Relaxed surfaces of Sc3ZrO6 (P21/m)

Miller indices refer to the conventional cell with roughly a = 8.6 Å, b = 3.1 Å, c = 8.8 Å, beta = 107.0°. A slab's termination, or an adsorbate's site, needn't be the most stable one. Unless it was free, the lattice is the bulk crystal's, which may come from another functional.

A (101) slab (36 O, 18 Sc and 6 Zr atoms), relaxed in r2SCAN with the first 31 atoms held:
60
Lattice="3.1171 0 0 0 13.8587 0 0 0 31.4071" pbc="T T F"
Sc 0.779 9.178 11.737
O 0.779 11.298 12.312
O 0.779 4.583 12.629
O 0.779 7.126 12.625
O 2.338 2.207 12.766
O 2.338 13.523 12.77
O 2.338 9.35 13.083
Sc 2.338 11.47 13.658
Zr 0.779 0.882 14.027
Sc 2.338 3.953 13.993
Sc 2.338 7.53 14.051
O 0.779 12.692 14.848
O 0.779 2.918 14.919
O 2.338 5.663 15.102
O 0.779 7.917 15.417
O 2.338 10.662 15.601
O 2.338 0.888 15.672
Sc 0.779 6.049 16.468
Sc 0.779 9.626 16.527
Zr 2.338 12.698 16.492
Sc 0.779 2.109 16.862
O 0.779 4.229 17.437
O 0.779 0.057 17.749
O 0.779 11.373 17.753
O 2.338 6.454 17.895
O 2.338 8.996 17.891
O 2.338 2.281 18.207
Sc 2.338 4.401 18.782
Sc 2.338 10.743 19.117
Sc 2.338 0.461 19.176
Zr 0.779 7.671 19.152
O 2.338 7.722 7.661
O 0.779 13.137 7.925
O 0.779 10.271 8.285
Sc 2.338 11.515 8.307
Zr 0.779 8.135 8.74
Sc 2.338 0.379 8.888
O 0.779 6.457 10.005
O 0.779 1.095 10.117
O 2.338 12.578 10.064
O 2.338 8.85 10.342
O 2.338 3.897 10.515
Sc 0.779 2.848 11.336
Zr 2.338 5.775 11.298
Sc 0.779 13.098 11.379
O 0.779 5.554 19.966
O 0.779 9.655 20.003
O 2.338 12.495 20.171
O 0.779 0.938 20.627
O 2.338 3.511 20.679
O 2.338 7.619 20.767
Sc 0.779 2.764 21.591
Zr 2.338 5.601 21.678
Sc 0.779 12.923 21.658
Sc 0.779 8.736 21.989
O 0.779 10.929 22.358
O 0.779 4.485 22.635
O 2.338 13.001 22.936
O 2.338 9.016 23.231
Sc 2.338 11.013 23.54

A (001) slab (24 O, 12 Sc and 4 Zr atoms), relaxed in r2SCAN:
40
Lattice="3.1171 0 0 0 8.5066 0 0 0 30.5922" pbc="T T F"
O 2.338 1.519 7.568
Sc 2.338 7.989 7.784
O 2.338 6.004 8.018
Sc 0.779 2.499 8.404
O 0.779 7.907 8.997
O 2.338 3.824 9.221
Zr 0.779 5.57 9.441
O 0.779 1.814 10.263
O 2.338 6.581 10.774
Sc 0.779 8.285 11.077
Sc 2.338 2.795 11.213
O 0.779 4.452 11.39
O 2.338 0.73 12.034
Zr 2.338 5.454 12.698
O 0.779 7.178 12.968
O 2.338 3.306 13.241
Sc 2.338 8.356 13.891
O 0.779 5.162 14.523
Sc 0.779 3.029 14.606
O 0.779 0.99 14.735
O 2.338 7.517 15.857
Sc 2.338 5.477 15.986
O 2.338 3.344 16.07
Sc 0.779 0.151 16.701
O 0.779 5.201 17.351
O 2.338 1.329 17.624
Zr 0.779 3.053 17.894
O 0.779 7.776 18.558
O 2.338 4.055 19.202
Sc 0.779 5.712 19.379
Sc 2.338 0.222 19.515
O 0.779 1.925 19.818
O 2.338 6.692 20.329
Zr 2.338 2.937 21.151
O 0.779 4.682 21.371
O 2.338 0.6 21.596
Sc 2.338 6.008 22.188
O 0.779 2.502 22.574
Sc 0.779 0.518 22.809
O 0.779 6.987 23.024

A (20-1) slab (36 O, 18 Sc and 6 Zr atoms), relaxed in r2SCAN:
60
Lattice="3.1171 0 0 0 17.0401 0 0 0 26.724" pbc="T T F"
Zr 0.779 6.307 7.748
O 0.779 13.722 7.889
O 2.338 8.018 7.97
Sc 0.779 9.558 8.115
O 2.338 10.817 8.082
O 2.338 16.532 8.062
O 0.779 2.343 8.434
O 2.338 4.932 8.36
Sc 2.338 12.823 8.672
Sc 0.779 15.601 8.793
Sc 2.338 1.279 9.098
Sc 0.779 3.944 9.605
O 0.779 6.519 9.822
O 0.779 9.307 10.142
O 2.338 14.377 10.13
O 0.779 0.172 10.231
Sc 2.338 7.702 10.258
O 0.779 12.113 10.253
O 2.338 2.929 10.542
Zr 2.338 10.827 11.128
Zr 0.779 13.951 11.717
O 0.779 4.579 11.913
Sc 0.779 0.072 12.198
O 2.338 7.427 12.248
O 2.338 15.56 12.333
O 2.338 12.478 12.44
Sc 2.338 3.412 12.518
O 0.779 10.173 12.617
O 2.338 1.33 12.815
Sc 0.779 6.254 13.066
Sc 2.338 9.09 13.658
O 0.779 14.014 13.909
O 2.338 5.171 14.107
Sc 0.779 11.933 14.206
O 0.779 2.866 14.284
O 0.779 16.825 14.391
O 0.779 7.918 14.476
Sc 2.338 15.272 14.526
O 2.338 10.766 14.811
Zr 2.338 1.393 15.007
Zr 0.779 4.518 15.596
O 0.779 12.415 16.182
O 2.338 3.232 16.471
Sc 0.779 7.642 16.466
O 2.338 15.172 16.493
O 0.779 0.968 16.594
O 2.338 6.038 16.582
O 2.338 8.825 16.902
Sc 2.338 11.4 17.119
Sc 0.779 14.066 17.626
Sc 2.338 16.783 17.931
Sc 0.779 2.521 18.052
O 2.338 13.001 18.29
O 0.779 10.412 18.364
O 0.779 4.527 18.642
Sc 2.338 5.786 18.609
O 0.779 15.853 18.662
O 2.338 1.622 18.835
O 0.779 7.326 18.754
Zr 2.338 9.037 18.976
